Relaxed surfaces of CsRbNi18In16Sb4 (R3m)

Miller indices refer to the conventional cell with roughly a = 5.3 Å, c = 95.2 Å. A slab's termination, or an adsorbate's site, needn't be the most stable one. Unless it was free, the lattice is the bulk crystal's, which may come from another functional.

A (0001) slab (1 Cs, 16 In, 18 Ni, 1 Rb and 4 Sb atoms), relaxed in r2SCAN+rVV10 with the first 27 atoms held:
40
Lattice="5.2504 0 0 -2.6252 4.547 0 0 0 45.9912" pbc="T T F"
In 2.625 1.516 14.316
In 0 3.031 14.316
In 0 0 16.481
Ni -1.312 2.274 16.454
Ni 1.312 2.274 16.454
Ni 0 4.546 16.454
In 2.625 1.516 18.607
In 0 3.031 18.609
In 0 0 20.754
Ni 2.625 0.001 20.751
Ni 1.313 2.273 20.751
Ni 3.937 2.273 20.751
In 2.625 1.516 22.896
In 0 3.031 22.894
In 0 0 25.035
Ni -1.312 2.274 25.038
Ni 1.312 2.274 25.038
Ni 0 4.546 25.038
In 2.625 1.516 27.181
In 0 3.031 27.183
In 0 0 29.308
Ni 2.625 0.001 29.336
Ni 1.313 2.273 29.336
Ni 3.937 2.273 29.336
In 2.625 1.516 31.475
In 0 3.031 31.472
In 0 0 33.391
Rb 0 0 7.971
Sb 2.625 1.516 10.097
Sb 0 3.031 10.097
Ni 2.625 0 12.139
Ni -1.313 2.273 12.139
Ni 1.313 2.273 12.139
In 0 0 12.387
Ni 2.625 0 33.648
Ni -1.312 2.274 33.648
Ni 1.312 2.274 33.648
Sb 2.625 1.516 35.687
Sb 0 3.031 35.687
Cs 0 0 38.021

A (01-12) slab (3 Cs, 48 In, 54 Ni, 3 Rb and 12 Sb atoms), relaxed in r2SCAN+rVV10 with the first 40 atoms held:
120
Lattice="5.2504 0 0 0 31.8757 0 0 0 29.552" pbc="T T F"
Ni 0 1.702 12.717
In 2.625 1.698 12.716
Sb 0 18.554 12.804
Ni 0 5.98 13.124
In 2.625 5.952 13.123
In 0 22.759 13.206
In 2.625 10.016 13.511
Ni 0 10.279 13.536
In 0 27.033 13.614
Ni 1.31 20.515 13.751
Ni 3.94 20.515 13.751
Cs 2.625 14.407 13.93
In 0 31.299 14.022
Ni 1.312 24.815 14.163
Ni 3.938 24.815 14.163
Sb 2.625 18.427 14.314
In 0 3.692 14.429
Ni 1.313 29.093 14.573
Ni 3.937 29.093 14.573
In 2.625 22.616 14.715
In 0 7.962 14.837
Ni 1.312 1.486 14.98
Ni 3.938 1.486 14.98
In 2.625 26.887 15.123
Sb 0 12.156 15.238
Ni 1.313 5.764 15.389
Ni 3.937 5.764 15.389
In 2.625 31.156 15.531
Rb 0 16.373 15.641
Ni 1.312 10.063 15.799
Ni 3.938 10.063 15.799
In 2.625 3.546 15.938
Ni 2.625 20.298 16.018
In 0 20.574 16.042
In 2.625 7.821 16.346
In 0 24.627 16.429
Ni 2.625 24.599 16.427
Sb 2.625 12.011 16.747
In 0 28.88 16.836
Ni 2.625 28.877 16.835
Cs 0 13.593 7.728
Sb 2.625 19.676 7.742
In 0 2.088 8.248
Ni 2.625 2.013 8.443
In 0 6.376 8.648
Ni 2.625 6.384 8.798
In 2.625 23.241 8.78
In 0 10.143 8.964
Ni 2.625 10.586 9.07
In 2.625 27.457 9.239
Ni 1.334 21.048 9.336
Ni 3.916 21.048 9.336
Sb 0 18.962 9.365
In 2.625 31.579 9.459
In 2.625 4.121 9.83
Ni 1.362 25.256 9.785
Ni 3.888 25.256 9.785
In 0 23.086 10.15
Ni 1.35 29.494 10.217
Ni 3.9 29.494 10.217
In 2.625 8.412 10.253
Sb 2.625 12.622 10.366
Ni 1.331 1.888 10.484
Ni 3.92 1.888 10.484
In 0 27.31 10.533
Rb 2.625 16.857 10.653
Ni 1.314 6.176 10.906
Ni 3.937 6.176 10.906
In 0 31.583 10.986
Ni 1.329 10.527 11.304
Ni 3.921 10.527 11.304
In 0 3.959 11.415
Ni 0 20.687 11.492
In 2.625 20.971 11.552
In 0 8.281 11.815
Ni 0 25.045 11.912
In 2.625 25.057 11.986
Sb 0 12.504 12.056
Ni 0 29.298 12.305
In 2.625 29.299 12.404
In 0 1.278 17.148
Ni 2.625 1.278 17.246
Sb 2.625 18.072 17.51
In 0 5.513 17.566
Ni 2.625 5.527 17.637
In 2.625 22.307 17.727
In 0 9.613 18.003
Ni 2.625 9.882 18.063
In 2.625 26.624 18.136
Ni 1.298 20.061 18.248
Ni 3.952 20.061 18.248
Ni 1.314 24.411 18.644
Ni 3.936 24.411 18.644
In 2.625 30.868 18.565
Cs 0 13.902 18.938
In 2.625 3.26 19.017
Ni 1.293 28.69 19.07
Ni 3.958 28.69 19.07
Sb 0 17.991 19.221
Ni 1.276 1.078 19.335
Ni 3.975 1.078 19.335
In 0 22.185 19.267
In 2.625 7.474 19.397
In 0 26.455 19.729
Ni 1.263 5.308 19.767
Ni 3.988 5.308 19.767
In 0 30.874 20.098
Ni 1.291 9.501 20.216
Ni 3.96 9.501 20.216
Sb 2.625 11.58 20.204
In 0 3.111 20.315
Ni 0 20.039 20.496
In 2.625 20.55 20.578
In 0 7.315 20.776
Ni 0 24.19 20.755
In 2.625 24.208 20.906
Ni 0 28.565 21.111
In 2.625 28.49 21.305
Sb 0 10.847 21.827
Rb 2.625 17.332 21.81

A (10-11) slab (3 Cs, 48 In, 54 Ni, 3 Rb and 12 Sb atoms), relaxed in r2SCAN+rVV10 with the first 44 atoms held:
120
Lattice="5.2504 0 0 -2.6252 31.7674 0 0 0 29.8015" pbc="T T F"
Ni 0 29.626 12.527
In 2.625 29.63 12.528
Ni 0 25.334 12.734
In 2.625 25.361 12.732
Ni 0 21.019 12.942
In 2.625 21.295 12.926
Rb 2.625 17.08 13.127
Sb 2.625 12.848 13.329
In 2.625 8.64 13.53
In 2.625 4.356 13.735
In 2.625 0.072 13.94
In 0 27.559 14.144
Ni 1.313 10.856 14.183
Ni 3.938 10.856 14.183
In 0 23.271 14.349
Ni 1.312 6.543 14.39
Ni 3.939 6.543 14.39
Ni 1.313 2.25 14.594
Ni 3.937 2.25 14.594
Sb 0 19.051 14.551
Sb 0 12.92 14.843
Ni -1.313 29.735 14.799
Ni 1.313 29.735 14.799
In 0 8.715 15.044
Ni -1.312 25.442 15.004
Ni 1.312 25.442 15.004
In 0 4.426 15.249
Ni -1.31 21.127 15.209
Ni 1.31 21.127 15.209
In 0 0.146 15.454
In 2.625 27.629 15.658
In 2.625 23.344 15.863
Sb 2.625 19.141 16.064
Cs 2.625 15.107 16.256
In 2.625 10.701 16.467
Ni 0 10.965 16.454
In 2.625 6.623 16.662
Ni 0 6.651 16.659
Ni 0 2.359 16.866
In 2.625 2.355 16.865
In 0 29.847 17.07
Ni 2.625 29.843 17.069
In 0 25.578 17.274
Ni 2.625 25.551 17.275
Rb 0 18.123 7.188
Sb 0 11.846 8.144
In 0 25.192 8.254
In 0 21.395 8.381
Ni 2.625 25.231 8.431
Ni 2.625 20.913 8.471
In 0 8.31 9.079
In 0 4.103 9.327
In 2.625 27.477 9.54
In 2.625 31.639 9.516
Ni 1.285 10.467 9.738
Ni 3.965 10.467 9.738
Sb 2.625 18.831 9.702
In 2.625 23.063 9.703
Sb 2.625 12.53 9.792
Ni 1.264 6.268 9.997
Ni 3.986 6.268 9.997
Ni 1.265 2.026 10.208
Ni 3.985 2.026 10.208
Ni -1.342 29.538 10.366
Ni 1.342 29.538 10.366
In 2.625 8.419 10.472
Ni -1.323 25.26 10.502
Ni 1.323 25.26 10.502
In 2.625 4.186 10.65
Ni -1.332 20.911 10.698
Ni 1.332 20.911 10.698
In 0 31.689 10.846
Cs 0 14.779 10.979
In 0 27.429 11.093
In 0 23.119 11.31
Sb 0 18.896 11.364
Ni 2.625 10.787 11.905
In 0 10.509 11.958
Ni 2.625 6.4 12.133
In 0 6.384 12.203
Ni 2.625 2.135 12.314
In 0 2.133 12.413
In 0 21.473 17.435
Ni 2.625 21.193 17.489
Sb 0 13.118 18.03
In 0 8.891 18.08
In 0 4.568 18.266
Rb 0 17.397 18.317
In 0 0.281 18.474
Ni 1.327 11.104 18.692
Ni 3.924 11.104 18.692
In 2.625 27.764 18.705
Ni 1.313 6.756 18.884
Ni 3.938 6.756 18.884
In 2.625 23.507 18.933
Ni 1.322 2.461 19.103
Ni 3.928 2.461 19.103
Ni -1.303 29.928 19.307
Ni 1.303 29.928 19.307
Ni -1.292 25.663 19.441
Ni 1.292 25.663 19.441
Sb 2.625 19.381 19.567
In 2.625 8.953 19.653
Sb 2.625 13.146 19.701
Ni -1.284 21.448 19.661
Ni 1.284 21.448 19.661
In 2.625 4.659 19.835
In 2.625 0.349 20.043
In 0 27.723 20.235
In 0 23.61 20.322
Ni 2.625 11.069 20.929
Ni 2.625 6.856 21.002
In 0 10.665 21.027
Ni 2.625 2.563 21.198
In 0 6.837 21.151
Sb 0 20.03 21.23
In 0 2.573 21.363
Ni 0 29.977 21.36
In 2.625 30.057 21.558
Cs 0 14.21 22.219

A (10-11) slab (5 Cs, 80 In, 90 Ni, 5 Rb and 20 Sb atoms), relaxed in r2SCAN+rVV10 with the first 44 atoms held:
200
Lattice="5.2504 0 0 -2.6252 31.7674 0 0 0 38.8851" pbc="T T F"
In 0 29.847 17.07
Ni 2.625 29.843 17.069
In 0 25.578 17.274
Ni 2.625 25.551 17.275
Ni 2.625 21.236 17.484
In 0 21.512 17.468
Rb 0 17.297 17.669
Sb 0 13.065 17.871
In 0 8.857 18.072
In 0 4.573 18.277
In 0 0.289 18.482
Ni 1.312 11.073 18.725
Ni 3.938 11.073 18.725
In 2.625 27.776 18.686
Ni 1.313 6.76 18.932
Ni 3.937 6.76 18.932
In 2.625 23.488 18.891
Ni 1.312 2.467 19.136
Ni 3.938 2.467 19.136
Sb 2.625 19.268 19.092
Ni -1.312 29.952 19.341
Ni 1.312 29.952 19.341
Sb 2.625 13.137 19.385
Ni -1.313 25.659 19.546
Ni 1.313 25.659 19.546
In 2.625 8.932 19.586
In 2.625 4.643 19.791
Ni -1.315 21.344 19.751
Ni 1.315 21.344 19.751
In 2.625 0.363 19.995
In 0 27.846 20.2
In 0 23.56 20.405
Sb 0 19.358 20.605
Cs 0 15.324 20.798
In 0 10.918 21.009
Ni 2.625 11.182 20.996
In 0 6.84 21.203
Ni 2.625 6.868 21.201
In 0 2.572 21.407
Ni 2.625 2.575 21.408
Ni 0 30.06 21.611
In 2.625 30.064 21.611
Ni 0 25.768 21.817
In 2.625 25.795 21.815
Rb 0 18.407 6.911
Sb 0 11.658 7.969
In 0 21.548 8.327
In 0 25.229 8.286
Ni 2.625 21.042 8.357
Ni 2.625 25.267 8.453
In 0 8.205 9.027
In 0 4.055 9.368
Sb 2.625 18.911 9.488
Ni 1.272 10.373 9.648
Ni 3.978 10.373 9.648
Sb 2.625 12.422 9.593
In 2.625 27.49 9.597
In 2.625 31.627 9.581
In 2.625 23.106 9.726
Ni 1.256 6.211 10.038
Ni 3.995 6.211 10.038
Ni 1.262 2.002 10.278
Ni 3.988 2.002 10.278
In 2.625 8.349 10.431
Ni -1.323 25.279 10.54
Ni 1.323 25.279 10.54
Ni -1.369 29.54 10.478
Ni 1.369 29.54 10.478
Cs 0 14.785 10.572
Ni -1.343 20.929 10.615
Ni 1.343 20.929 10.615
In 2.625 4.156 10.71
In 0 31.678 10.911
In 0 27.438 11.139
Sb 0 18.908 11.193
In 0 23.116 11.307
Ni 2.625 10.688 11.776
In 0 10.462 11.894
Ni 2.625 6.38 12.169
In 0 6.37 12.254
Ni 2.625 2.127 12.375
In 0 2.135 12.49
Ni 0 29.628 12.58
Ni 0 25.327 12.748
In 2.625 29.636 12.68
Rb 2.625 17.062 12.769
Ni 0 20.948 12.845
In 2.625 25.373 12.79
In 2.625 21.221 12.888
Sb 2.625 12.845 12.953
In 2.625 8.672 13.483
In 2.625 4.347 13.799
In 2.625 0.076 13.995
Ni 1.337 10.915 14.108
Ni 3.913 10.915 14.108
In 0 27.535 14.177
In 0 23.228 14.317
Ni 1.332 6.572 14.434
Ni 3.919 6.572 14.434
Sb 0 19.013 14.43
Ni 1.325 2.255 14.671
Ni 3.926 2.255 14.671
Sb 0 12.961 14.675
Ni -1.296 29.725 14.847
Ni 1.296 29.725 14.847
In 0 8.768 15.025
Ni -1.308 25.415 15.025
Ni 1.308 25.415 15.025
Ni -1.298 21.091 15.179
Ni 1.298 21.091 15.179
In 0 4.446 15.277
In 0 0.14 15.478
In 2.625 27.615 15.67
In 2.625 23.308 15.851
Sb 2.625 19.118 16.013
Cs 2.625 15.065 16.063
In 2.625 10.785 16.424
Ni 0 11.03 16.384
Ni 0 6.676 16.668
In 2.625 6.66 16.69
Ni 0 2.362 16.891
In 2.625 2.358 16.91
In 2.625 21.65 22.043
Ni 0 21.392 22.089
Sb 2.625 13.318 22.448
Rb 2.625 17.555 22.376
In 2.625 9.117 22.622
In 2.625 4.806 22.81
In 2.625 0.514 23.014
In 0 27.976 23.216
Ni 1.302 11.343 23.291
Ni 3.948 11.343 23.291
Ni 1.306 7.014 23.447
Ni 3.944 7.014 23.447
In 0 23.652 23.445
Ni 1.307 2.697 23.649
Ni 3.944 2.697 23.649
Sb 0 19.431 23.787
Ni -1.312 30.164 23.847
Ni 1.312 30.164 23.847
Sb 0 13.408 24.027
In 0 9.214 24.142
Ni -1.329 25.842 24.051
Ni 1.329 25.842 24.051
In 0 4.89 24.289
Ni -1.334 21.491 24.351
Ni 1.334 21.491 24.351
In 0 0.577 24.489
In 2.625 28.062 24.686
In 2.625 23.73 24.981
Sb 2.625 19.56 25.495
In 2.625 11.243 25.584
Ni 0 11.504 25.626
Ni 0 7.128 25.709
In 2.625 7.094 25.674
Cs 2.625 15.553 25.659
Ni 0 2.802 25.895
In 2.625 2.797 25.872
In 0 30.258 26.077
Ni 2.625 30.27 26.112
In 0 26.018 26.226
Ni 2.625 26.003 26.306
In 0 21.935 26.568
Ni 2.625 21.707 26.682
In 0 9.354 27.151
In 0 5.015 27.29
Sb 0 13.56 27.283
In 0 0.73 27.498
In 2.625 28.219 27.735
Rb 0 17.793 27.805
Ni 1.312 7.196 27.913
Ni 3.938 7.196 27.913
Ni 1.337 11.542 27.854
Ni 3.913 11.542 27.854
In 2.625 24.007 28.042
Ni 1.323 2.908 28.119
Ni 3.927 2.908 28.119
Ni -1.303 30.384 28.329
Ni 1.303 30.384 28.329
Ni -1.264 26.146 28.432
Ni 1.264 26.146 28.432
In 2.625 9.363 28.7
In 2.625 5.101 28.845
Sb 2.625 19.914 28.84
Ni -1.274 21.97 28.817
Ni 1.274 21.97 28.817
In 2.625 0.805 29.049
Sb 2.625 13.518 28.994
In 0 28.201 29.258
In 0 24.141 29.429
Ni 2.625 7.272 30.05
Ni 2.625 11.386 30.118
Ni 2.625 3.013 30.218
In 0 7.247 30.189
In 0 10.938 30.154
In 0 3.031 30.379
Ni 0 30.45 30.388
Sb 0 20.656 30.478
In 2.625 30.538 30.579
Cs 0 14.287 31.633

A (11-23) slab (4 Cs, 64 In, 72 Ni, 4 Rb and 16 Sb atoms), relaxed in r2SCAN+rVV10 with the first 70 atoms held:
160
Lattice="9.0939 0 0 -1.5157 31.8396 0 0 0 28.6215" pbc="T T F"
Ni 3.029 20.249 12.117
In 7.578 20.525 12.139
Ni 2.273 5.662 12.226
Ni 6.82 5.662 12.228
In 1.516 22.424 12.297
In 4.547 22.425 12.297
Ni 3.031 24.555 12.473
In 7.578 24.582 12.475
Ni 2.274 9.966 12.583
Ni 6.821 9.966 12.583
In 1.516 26.702 12.65
In 4.547 26.701 12.65
Ni 3.032 28.838 12.827
In 7.578 28.841 12.827
In 1.516 30.973 13.004
In 4.547 30.975 13.004
In 0 1.268 13.18
Ni 4.546 1.271 13.181
In 3.031 3.408 13.357
In 6.063 3.406 13.357
Ni 0.759 20.141 13.423
Ni 5.306 20.141 13.427
In 0 5.526 13.533
Ni 4.548 5.554 13.535
In 3.031 7.683 13.711
In 6.063 7.685 13.711
Ni 0.758 24.447 13.78
Ni 5.305 24.447 13.781
In 0 9.595 13.869
Ni 4.547 9.858 13.891
Sb 3.031 11.881 14.058
Sb 6.063 11.88 14.058
Ni 0.757 28.729 14.136
Ni 5.304 28.729 14.135
Cs 0 13.99 14.233
Rb 3.031 16.103 14.408
Ni 2.274 1.163 14.488
Ni 6.821 1.163 14.489
Sb 0 18.015 14.566
Sb 6.063 17.998 14.564
Ni 7.576 20.033 14.733
Ni 2.273 5.446 14.844
Ni 6.82 5.446 14.842
In 3.031 20.309 14.756
In 0 22.208 14.913
In 6.063 22.208 14.913
Ni 7.578 24.338 15.089
In 3.031 24.366 15.091
Ni 2.274 9.75 15.199
Ni 6.821 9.75 15.199
In 0 26.484 15.267
In 6.063 26.486 15.267
In 3.031 28.625 15.444
Ni 7.579 28.621 15.443
In 0 30.759 15.62
In 6.063 30.757 15.62
Ni -0.001 1.054 15.797
In 4.547 1.051 15.797
In 1.516 3.189 15.973
In 7.578 3.192 15.974
Ni 0.759 19.925 16.043
Ni 5.306 19.925 16.039
In 4.547 5.309 16.149
Ni 0.001 5.337 16.151
In 1.516 7.469 16.327
In 7.578 7.466 16.327
Ni 0.758 24.23 16.398
Ni 5.305 24.23 16.397
In 4.547 9.378 16.485
Ni 0 9.641 16.507
Rb 3.036 18.897 6.545
Ni 0.947 20.84 8.48
Sb 5.956 19.004 8.837
Sb 0.057 18.635 8.885
Ni 5.174 24.78 8.936
Ni 5.127 29.159 9.268
In 3.156 21.017 9.545
Ni 7.701 20.581 9.572
In 6.122 22.57 9.565
In 0.041 22.869 9.566
Ni 6.72 1.699 9.671
In 6.036 26.939 9.839
In 2.883 24.767 9.868
Ni 2.32 5.845 9.994
Ni 7.477 24.798 9.956
In -0.103 26.923 10.113
Ni 6.704 10.023 10.244
In 2.865 29.075 10.239
In 6.053 31.243 10.195
Ni 7.485 29.064 10.305
In -0.103 31.205 10.479
In 4.42 1.526 10.592
In 1.54 3.511 10.627
Cs 4.348 13.959 10.639
Ni 8.996 1.524 10.665
In 7.61 3.805 10.675
Ni 0.754 20.437 10.838
Ni 5.339 20.469 10.804
In 4.644 5.754 10.918
In 7.536 7.761 10.933
Ni 0.118 5.768 11.001
In 1.51 8.034 11.006
Sb 1.487 11.762 10.992
Rb 7.688 16.262 11.108
In 4.452 9.739 11.225
Sb 7.608 12.115 11.172
Ni 0.735 24.721 11.197
Ni 5.279 24.693 11.205
Ni -0.115 9.954 11.34
Ni 5.273 28.95 11.544
Ni 0.707 28.952 11.509
Sb 1.5 18.262 11.736
Sb 4.628 18.275 11.691
Ni 2.25 1.377 11.877
Ni 6.806 1.385 11.91
Ni 0.729 28.509 16.726
Ni 5.253 28.506 16.763
Sb 1.554 11.613 16.896
Sb 7.521 11.586 16.945
Ni 6.8 0.925 17.093
Ni 2.257 0.953 17.066
Ni 3.134 19.859 17.271
Ni 2.285 5.183 17.403
Ni 6.858 5.194 17.404
In 7.671 20.261 17.383
Cs 4.561 13.806 17.499
Sb 4.555 17.762 17.46
Sb 1.507 18.008 17.511
In 1.56 21.821 17.612
Ni 2.95 24.104 17.611
In 4.591 22.103 17.673
In 7.464 24.094 17.696
Ni 2.298 9.442 17.784
Ni 6.785 9.406 17.831
In 4.452 26.252 17.791
Ni 2.941 28.397 17.966
In 7.414 28.418 18.033
In 1.5 26.215 18.086
In 4.44 30.549 18.149
Ni 4.441 0.857 18.317
In 8.965 0.874 18.395
Ni 5.439 19.855 18.382
In 1.499 30.531 18.43
Ni 0.664 23.916 18.632
In 6.092 2.792 18.683
In 3.063 3.116 18.693
Ni 4.707 5.056 18.674
In 0.139 5.068 18.76
Ni 0.583 28.315 19.003
In 3.025 6.967 19.073
In 6.063 7.274 19.075
In -0.1 8.871 19.059
Ni 4.433 9.224 19.064
Ni 2.172 0.871 19.324
Rb 7.656 17.221 19.447
Ni 6.916 4.971 19.652
Sb 3.004 11.21 19.737
Sb 6.147 10.81 19.831
Ni 2.108 8.999 20.137
Cs 0.015 10.648 22.378

A (10-14) slab (3 Cs, 48 In, 54 Ni, 3 Rb and 12 Sb atoms), relaxed in r2SCAN+rVV10 with the first 60 atoms held:
120
Lattice="5.2504 0 0 0 32.3052 0 0 0 31.6009" pbc="T T F"
Ni 1.312 23.845 12.543
Ni 3.938 23.845 12.543
Sb 2.625 11.141 12.656
In 2.625 26.102 12.884
Sb 0 17.454 12.993
In 0 0.396 13.166
Ni 2.625 0.399 13.166
In 2.625 7.003 13.447
Ni 1.31 19.602 13.353
Ni 3.94 19.602 13.353
In 2.625 21.888 13.689
Ni 1.313 9.289 13.781
Ni 3.938 9.289 13.781
In 0 28.496 13.969
Ni 2.625 28.493 13.969
Sb 0 11.425 14.145
In 2.625 2.79 14.252
Sb 2.625 17.755 14.479
Ni 1.312 5.047 14.593
Ni 3.939 5.047 14.593
In 0 24.299 14.771
Ni 2.625 24.272 14.777
In 0 7.29 14.935
In 2.625 30.882 15.057
Cs 2.625 13.788 15.236
Ni 1.313 0.826 15.398
Ni 3.937 0.826 15.398
In 0 20.3 15.535
Ni 2.625 20.029 15.59
In 0 3.072 15.741
In 2.625 26.673 15.861
Ni 0 9.716 16.015
In 2.625 9.456 16.064
Ni 1.312 28.92 16.204
Ni 3.938 28.92 16.204
Rb 0 16.155 16.327
In 0 31.169 16.545
In 2.625 22.457 16.666
In 2.625 5.446 16.83
Ni 0 5.474 16.824
Ni 1.313 24.699 17.009
Ni 3.937 24.699 17.009
Sb 0 11.994 17.122
In 0 26.956 17.35
Sb 2.625 18.307 17.459
In 2.625 1.249 17.632
Ni 0 1.253 17.632
Ni 1.315 20.455 17.819
Ni 3.936 20.455 17.819
In 0 7.856 17.913
Ni 1.312 10.142 18.248
Ni 3.938 10.142 18.248
In 0 22.742 18.155
Ni 0 29.346 18.435
In 2.625 29.35 18.436
Sb 2.625 12.278 18.611
In 0 3.643 18.718
Sb 0 18.609 18.945
Ni 1.313 5.901 19.059
Ni 3.937 5.901 19.059
Sb 0 9.383 7.644
In 2.625 31.852 8.751
Ni 0 31.964 8.935
In 0 6.072 9.084
Sb 2.625 10.335 9.168
Ni 1.285 8.293 9.442
Ni 3.965 8.293 9.442
In 2.625 27.65 9.544
In 0 2.042 9.748
Ni 0 27.684 9.701
Ni 1.27 4.19 10.294
Ni 3.98 4.19 10.294
Cs 0 12.554 10.329
In 2.625 23.49 10.31
In 2.625 6.376 10.456
Ni 0 23.476 10.474
In 0 30.033 10.543
Rb 2.625 16.403 10.62
In 2.625 19.764 11.008
Ni 1.304 32.299 10.962
Ni 3.946 32.299 10.962
Ni 0 19.202 11.248
In 2.625 2.217 11.263
In 0 25.807 11.349
Ni 2.625 8.907 11.532
In 0 8.611 11.639
Ni 1.303 28.078 11.768
Ni 3.947 28.078 11.768
In 0 21.558 12.075
In 2.625 30.321 12.087
Ni 2.625 4.603 12.387
In 0 4.585 12.458
In 2.625 25.179 19.149
Ni 0 25.168 19.222
In 2.625 8.191 19.557
In 0 31.759 19.585
Ni 1.339 1.659 19.755
Ni 3.911 1.659 19.755
In 2.625 21.189 19.948
Ni 0 20.845 20.078
In 2.625 3.816 20.278
Ni 2.625 10.549 20.361
In 0 27.569 20.387
In 0 10.089 20.593
Ni 1.34 29.78 20.564
Ni 3.91 29.78 20.564
In 2.625 32.009 20.904
Cs 0 13.665 20.962
Ni 2.625 6.193 21.086
In 0 23.418 21.146
Rb 2.625 17.594 21.237
In 0 6.25 21.274
Ni 1.367 25.605 21.32
Ni 3.884 25.605 21.32
In 2.625 27.843 21.701
Ni 1.342 21.498 22.146
Ni 3.908 21.498 22.146
Sb 0 19.473 22.517
In 2.625 23.721 22.532
Sb 2.625 20.486 23.996

A (10-14) slab (5 Cs, 80 In, 90 Ni, 5 Rb and 20 Sb atoms), relaxed in r2SCAN+rVV10 with the first 60 atoms held:
200
Lattice="5.2504 0 0 0 32.3052 0 0 0 40.5333" pbc="T T F"
Ni 1.313 24.699 17.009
Ni 3.937 24.699 17.009
Sb 0 11.994 17.122
In 0 26.956 17.35
Sb 2.625 18.307 17.459
In 2.625 1.249 17.632
Ni 0 1.253 17.632
Ni 1.315 20.455 17.819
Ni 3.936 20.455 17.819
In 0 7.856 17.913
Ni 1.312 10.142 18.248
Ni 3.938 10.142 18.248
In 0 22.742 18.155
Ni 0 29.346 18.435
In 2.625 29.35 18.436
Sb 2.625 12.278 18.611
In 0 3.643 18.718
Sb 0 18.609 18.945
Ni 1.313 5.901 19.059
Ni 3.937 5.901 19.059
Ni 0 25.126 19.243
In 2.625 25.153 19.238
In 2.625 8.143 19.401
In 0 31.736 19.523
Cs 0 14.642 19.703
Ni 1.312 1.679 19.864
Ni 3.938 1.679 19.864
In 2.625 21.154 20.002
Ni 0 20.882 20.056
In 2.625 3.926 20.207
In 0 27.527 20.327
In 0 10.31 20.53
Ni 2.625 10.569 20.481
Ni 1.313 29.773 20.67
Ni 3.937 29.773 20.67
Rb 2.625 17.009 20.794
In 2.625 32.022 21.011
In 0 23.31 21.133
In 0 6.299 21.297
Ni 2.625 6.327 21.29
Ni 1.312 25.552 21.476
Ni 3.938 25.552 21.476
Sb 2.625 12.848 21.589
In 2.625 27.809 21.816
Sb 0 19.161 21.925
In 0 2.103 22.098
Ni 2.625 2.106 22.099
Ni 1.31 21.308 22.285
Ni 3.94 21.308 22.285
In 2.625 8.71 22.379
In 2.625 23.595 22.621
Ni 1.313 10.996 22.714
Ni 3.938 10.996 22.714
In 0 30.203 22.902
Ni 2.625 30.2 22.902
Sb 0 13.131 23.077
In 2.625 4.497 23.184
Sb 2.625 19.462 23.411
Ni 1.312 6.754 23.525
Ni 3.939 6.754 23.525
Sb 0 9.307 7.579
In 2.625 31.82 8.813
Ni 0 31.936 8.988
In 0 5.992 9.063
Sb 2.625 10.26 9.094
Ni 1.276 8.22 9.383
Ni 3.974 8.22 9.383
In 2.625 27.638 9.607
In 0 2.01 9.798
Rb 2.625 16.864 9.836
Ni 0 27.678 9.762
Cs 0 12.603 10.185
Ni 1.259 4.154 10.347
Ni 3.992 4.154 10.347
In 2.625 6.314 10.428
In 2.625 23.514 10.379
Ni 0 23.485 10.526
In 0 30.026 10.61
In 2.625 20.012 10.997
Ni 1.303 32.29 11.02
Ni 3.948 32.29 11.02
Ni 0 19.42 11.073
In 2.625 2.205 11.316
In 0 25.804 11.411
Ni 2.625 8.777 11.456
In 0 8.551 11.604
Ni 1.299 28.08 11.828
Ni 3.951 28.08 11.828
In 2.625 30.32 12.139
In 0 21.632 12.192
Ni 2.625 4.589 12.43
Sb 2.625 11.04 12.382
In 0 4.584 12.521
Sb 0 17.436 12.454
Ni 1.321 23.873 12.633
Ni 3.93 23.873 12.633
In 2.625 26.119 12.942
In 0 0.425 13.236
Ni 2.625 0.408 13.205
Ni 1.279 19.59 13.331
Ni 3.971 19.59 13.331
In 2.625 7.014 13.421
Ni 1.329 9.298 13.74
Ni 3.921 9.298 13.74
In 2.625 21.849 13.729
Sb 0 11.409 14.038
In 0 28.511 14.04
Ni 2.625 28.502 14.015
Sb 2.625 17.695 14.177
In 2.625 2.788 14.319
Ni 1.334 5.07 14.65
Ni 3.917 5.07 14.65
Cs 2.625 13.845 14.799
In 0 24.298 14.823
Ni 2.625 24.257 14.807
In 0 7.315 14.93
In 2.625 30.896 15.1
Ni 1.309 0.833 15.434
Ni 3.941 0.833 15.434
In 0 20.224 15.531
Ni 2.625 19.925 15.55
In 0 3.089 15.765
In 2.625 26.672 15.895
In 2.625 9.522 16.031
Ni 0 9.742 15.971
Rb 0 16.3 16.068
Ni 1.319 28.923 16.23
Ni 3.932 28.923 16.23
In 0 31.165 16.559
In 2.625 22.426 16.669
Ni 0 5.49 16.84
In 2.625 5.476 16.864
In 0 25.983 23.679
Ni 2.625 25.967 23.698
In 0 9.025 23.883
In 2.625 0.292 23.968
Ni 1.294 2.532 24.29
Ni 3.957 2.532 24.29
Cs 2.625 15.425 24.369
In 0 21.934 24.507
Ni 2.625 21.716 24.566
In 0 4.789 24.654
In 2.625 28.37 24.773
In 2.625 11.235 25.003
Ni 0 11.516 24.989
Ni 1.308 30.628 25.089
Ni 3.943 30.628 25.089
In 0 0.567 25.444
In 2.625 24.15 25.607
In 2.625 7.133 25.722
Ni 0 7.186 25.749
Rb 0 17.684 25.911
Ni 1.292 26.399 25.901
Ni 3.959 26.399 25.901
In 0 28.687 26.233
Sb 0 13.767 26.329
In 2.625 2.931 26.423
Ni 0 2.957 26.528
Sb 2.625 20.039 26.496
In 0 9.59 26.836
Ni 1.298 22.163 26.802
Ni 3.952 22.163 26.802
In 0 24.458 27.127
Ni 1.34 11.858 27.201
Ni 3.91 11.858 27.201
In 2.625 31.057 27.233
Ni 0 31.079 27.34
In 0 5.333 27.646
Ni 1.319 7.559 27.925
Ni 3.931 7.559 27.925
Sb 2.625 14.011 28.026
In 2.625 26.905 28.033
Ni 0 26.906 28.122
Sb 0 20.441 28.177
In 2.625 9.824 28.394
In 0 1.175 28.475
Ni 1.373 3.35 28.593
Ni 3.877 3.35 28.593
In 2.625 22.96 28.924
Ni 0 22.707 29.099
In 2.625 5.51 29.176
In 0 29.305 29.272
Ni 1.361 31.5 29.402
Ni 3.89 31.5 29.402
In 0 11.542 29.548
Ni 2.625 12.061 29.453
In 2.625 1.414 29.784
Ni 2.625 7.879 29.983
In 0 7.937 30.148
In 0 25.204 30.113
Ni 1.376 27.366 30.212
Ni 3.875 27.366 30.212
Rb 2.625 19.276 30.364
In 2.625 29.596 30.585
Cs 0 14.883 30.692
Ni 1.354 23.3 31.147
Ni 3.896 23.3 31.147
Sb 0 21.285 31.539
In 2.625 25.529 31.497
Sb 2.625 22.305 33.012
